Relaxed point defects in PbPtBr6 (C2/c)

Each is one defect in a periodic cell, named by the atoms that it adds and removes. Nearby atoms may have rearranged, and its site needn't be the most stable one. Unless it was free, the lattice is the bulk crystal's, which may come from another functional.

Ru in place of one Pt atom (Br36Pb6Pt5Ru, charge -2), relaxed in r2SCAN+rVV10:
48
Lattice="-9.7518 0 -0.2306 -0.1077 0 -10.6076 -4.8759 -13.7433 -0.1153" pbc="T T T"
Pt -7.428 -6.867 -10.767
Br -7.958 -0.15 -10.774
Br -6.723 -13.641 -10.731
Br -6.782 -4.449 -10.726
Br -4.918 -10.883 -10.1
Br -9.742 -6.221 -10.113
Br -4.856 -1.626 -10.044
Br -11.757 -11.633 -8.433
Br -6.9 -7.16 -8.361
Pb -9.997 -8.652 -8.343
Br -2.029 -2.591 -8.259
Pb -4.765 -12.958 -8.156
Pb -4.953 -3.883 -8.108
Br -7.936 -11.728 -7.894
Br -7.895 -2.557 -7.862
Br -3.076 -7.15 -7.804
Br -9.952 -6.29 -6.29
Br -5.056 -10.8 -6.113
Br -5.016 -1.675 -6.1
Br -12.824 -13.63 -5.593
Br -11.665 -9.274 -5.593
Pt -7.369 -11.454 -5.476
Br -8.056 -9.075 -5.532
Pt -2.515 -6.875 -5.391
Br -6.736 -4.689 -5.427
Br -3.121 -4.47 -5.41
Pt -7.344 -2.286 -5.446
Br -1.804 -0.091 -5.306
Br -9.681 -12.108 -4.841
Br -9.657 -2.872 -4.777
Br -4.844 -7.483 -4.739
Br -11.718 -6.605 -3.205
Br -6.799 -11.182 -3.059
Br -6.784 -2.008 -3.033
Br -12.73 -11.27 -2.75
Pb -9.974 -9.951 -2.8
Pb -4.902 -5.276 -2.727
Pb -9.615 -0.504 -2.731
Br -7.829 -6.565 -2.581
Br -2.962 -2.004 -2.478
Br -9.869 -2.936 -0.959
Br -9.816 -12.02 -0.85
Br -5.003 -7.535 -0.795
Ru -12.189 -11.451 -0.288
Br -11.655 -9.008 -0.294
Br -8.013 -9.261 -0.228
Br -3.075 -4.711 -0.112
Pt -2.431 -2.292 -0.072

Ru in place of one Pt atom (Br36Pb6Pt5Ru, atomic moments summing to 1.8 μB), relaxed in r2SCAN+rVV10:
48
Lattice="-9.7518 0 -0.2306 -0.1077 0 -10.6076 -4.8759 -13.7433 -0.1153" pbc="T T T"
Ru -12.297 -11.452 -10.893
Pt -7.432 -6.87 -10.776
Br -8.001 -0.118 -10.781
Br -6.745 -13.644 -10.74
Br -6.793 -4.478 -10.733
Br -4.895 -10.871 -10.072
Br -9.739 -6.226 -10.134
Br -4.853 -1.65 -10.034
Br -11.792 -11.657 -8.464
Br -6.899 -7.163 -8.367
Br -2.006 -2.568 -8.256
Pb -9.85 -8.493 -8.196
Pb -4.939 -3.902 -8.072
Pb -4.915 -13.067 -8.044
Br -7.895 -11.744 -7.888
Br -7.879 -2.553 -7.887
Br -3.024 -7.127 -7.785
Br -9.925 -6.259 -6.209
Br -5.046 -10.822 -6.103
Br -5.028 -1.674 -6.085
Br -12.848 -13.637 -5.616
Br -11.641 -9.268 -5.57
Pt -7.369 -11.453 -5.476
Br -8.011 -9.061 -5.529
Pt -7.357 -2.293 -5.472
Pt -2.503 -6.869 -5.367
Br -6.743 -4.69 -5.444
Br -3.117 -4.471 -5.393
Br -1.851 -0.103 -5.311
Br -9.692 -12.085 -4.851
Br -9.686 -2.902 -4.859
Br -4.832 -7.485 -4.755
Br -11.732 -6.61 -3.182
Br -6.841 -11.164 -3.065
Br -6.835 -2.032 -3.054
Pb -9.828 -9.844 -2.909
Pb -9.761 -0.665 -2.876
Pb -4.921 -5.258 -2.769
Br -12.693 -11.247 -2.718
Br -7.851 -6.586 -2.582
Br -2.959 -1.995 -2.472
Br -9.84 -12.032 -0.875
Br -9.872 -2.931 -0.938
Br -5.006 -7.51 -0.805
Br -11.612 -9.044 -0.284
Br -7.986 -9.258 -0.217
Br -3.063 -4.681 -0.107
Pt -2.426 -2.288 -0.063

Ru in place of one Pt atom (Br36Pb6Pt5Ru, charge +2, atomic moments summing to 1.9 μB), loosely relaxed in r2SCAN+rVV10:
48
Lattice="-9.7518 0 -0.2306 -0.1077 0 -10.6076 -4.8759 -13.7433 -0.1153" pbc="T T T"
Br -8.05 -9.314 -10.66
Pt -2.543 -2.279 -10.657
Br -3.116 -4.691 -10.469
Br -7.97 -0.114 -10.537
Br -9.763 -6.28 -10.166
Br -4.863 -10.858 -10.003
Br -4.877 -1.659 -10.046
Br -11.616 -11.376 -8.54
Br -6.844 -6.96 -8.401
Pb -9.981 -8.479 -8.151
Pb -5.272 -4.034 -8.245
Br -1.916 -2.288 -8.248
Pb -5.315 -13.283 -8.117
Br -7.966 -11.897 -7.861
Br -7.942 -2.793 -7.859
Br -3.076 -7.328 -7.708
Br -5.033 -10.888 -6.184
Br -9.955 -6.212 -6.248
Br -5.025 -1.689 -6.193
Br -12.898 -13.693 -5.873
Br -7.96 -9.061 -5.676
Br -3.164 -4.438 -5.594
Pt -7.357 -11.458 -5.487
Pt -7.311 -2.31 -5.494
Br -11.578 -9.19 -5.312
Pt -2.533 -6.824 -5.329
Br -6.671 -4.695 -5.222
Br -1.87 -0.106 -5.172
Br -9.682 -12.019 -4.793
Br -9.633 -2.929 -4.792
Br -4.816 -7.453 -4.643
Br -11.661 -6.351 -3.191
Br -6.76 -11.011 -3.113
Br -6.754 -1.8 -3.116
Pb -9.407 -9.607 -2.866
Pb -9.55 -0.669 -2.831
Br -12.876 -11.529 -2.668
Br -7.963 -6.862 -2.608
Pb -4.587 -5.12 -2.581
Br -3.045 -2.272 -2.452
Br -9.895 -12.044 -0.966
Br -9.871 -2.913 -0.901
Br -5.012 -7.523 -0.816
Br -11.673 -9.049 -0.555
Br -6.722 -13.62 -0.342
Ru -12.196 -11.437 -0.298
Br -6.767 -4.494 -0.344
Pt -7.341 -6.909 -0.196

Ru in place of one Pt atom (Br36Pb6Pt5Ru, charge -1, atomic moments summing to 0.9 μB), relaxed in r2SCAN+rVV10:
48
Lattice="-9.7518 0 -0.2306 -0.1077 0 -10.6076 -4.8759 -13.7433 -0.1153" pbc="T T T"
Pt -7.436 -6.845 -10.771
Br -7.966 -0.123 -10.759
Br -6.733 -13.655 -10.727
Br -6.785 -4.45 -10.723
Br -4.907 -10.876 -10.091
Br -9.743 -6.208 -10.124
Br -4.841 -1.647 -10.041
Br -11.773 -11.624 -8.431
Br -6.913 -7.141 -8.363
Pb -9.988 -8.605 -8.312
Br -2.017 -2.598 -8.255
Pb -4.827 -12.978 -8.087
Pb -4.94 -3.898 -8.078
Br -7.902 -11.754 -7.884
Br -7.886 -2.55 -7.857
Br -3.081 -7.142 -7.795
Br -9.955 -6.284 -6.277
Br -5.052 -10.794 -6.099
Br -5.011 -1.671 -6.098
Br -12.815 -13.623 -5.597
Br -11.672 -9.271 -5.588
Pt -7.366 -11.449 -5.474
Br -8.054 -9.07 -5.547
Pt -7.338 -2.279 -5.451
Pt -2.519 -6.872 -5.387
Br -6.74 -4.683 -5.429
Br -3.116 -4.467 -5.41
Br -1.804 -0.087 -5.29
Br -9.681 -12.104 -4.848
Br -9.654 -2.869 -4.79
Br -4.848 -7.477 -4.738
Br -11.721 -6.601 -3.212
Br -6.824 -11.149 -3.066
Br -6.777 -2.01 -3.042
Pb -9.913 -9.907 -2.88
Br -12.706 -11.246 -2.756
Pb -4.919 -5.249 -2.763
Pb -9.638 -0.543 -2.775
Br -7.839 -6.542 -2.582
Br -2.935 -1.997 -2.475
Br -9.824 -12 -0.858
Br -9.858 -2.928 -0.941
Br -5.013 -7.496 -0.798
Ru -12.188 -11.437 -0.29
Br -11.642 -9.007 -0.308
Br -8 -9.227 -0.226
Br -3.065 -4.69 -0.118
Pt -2.416 -2.295 -0.067

Ru in place of one Pt atom (Br36Pb6Pt5Ru, charge +1, atomic moments summing to 2.7 μB), relaxed in r2SCAN+rVV10:
48
Lattice="-9.7518 0 -0.2306 -0.1077 0 -10.6076 -4.8759 -13.7433 -0.1153" pbc="T T T"
Ru -12.301 -11.448 -10.882
Br -8.041 -9.283 -10.68
Pt -2.514 -2.275 -10.641
Br -3.112 -4.675 -10.52
Br -7.927 -0.098 -10.417
Br -9.754 -6.245 -10.202
Br -4.841 -1.668 -10.019
Br -4.826 -10.831 -9.939
Br -11.56 -11.295 -8.522
Br -6.844 -6.952 -8.39
Pb -9.977 -8.462 -8.204
Br -1.91 -2.365 -8.229
Pb -5.204 -4.051 -8.106
Pb -5.307 -13.328 -8.036
Br -7.958 -11.887 -7.856
Br -7.936 -2.828 -7.882
Br -3.035 -7.349 -7.725
Br -9.914 -6.235 -6.254
Br -5.05 -10.89 -6.157
Br -5.081 -1.705 -6.176
Br -12.924 -13.684 -5.883
Br -7.963 -9.055 -5.676
Pt -12.223 -6.863 -5.574
Br -3.139 -4.483 -5.571
Pt -7.378 -11.451 -5.477
Pt -7.389 -2.316 -5.509
Br -11.573 -9.239 -5.318
Br -6.721 -4.692 -5.272
Br -1.927 -0.108 -5.168
Br -9.709 -2.938 -4.85
Br -9.706 -12.013 -4.784
Br -4.774 -7.476 -4.65
Br -11.653 -6.357 -3.204
Br -6.799 -11.007 -3.098
Br -6.85 -1.824 -3.122
Pb -9.451 -9.576 -2.924
Pb -9.674 -0.699 -2.924
Pb -4.651 -5.144 -2.758
Br -12.936 -11.594 -2.632
Br -7.905 -6.788 -2.61
Br -3.005 -2.197 -2.44
Br -9.907 -12.05 -0.992
Br -9.832 -2.888 -0.891
Br -4.985 -7.485 -0.797
Br -11.672 -9.049 -0.615
Br -6.679 -13.606 -0.278
Br -6.705 -4.476 -0.313
Pt -7.319 -6.876 -0.195
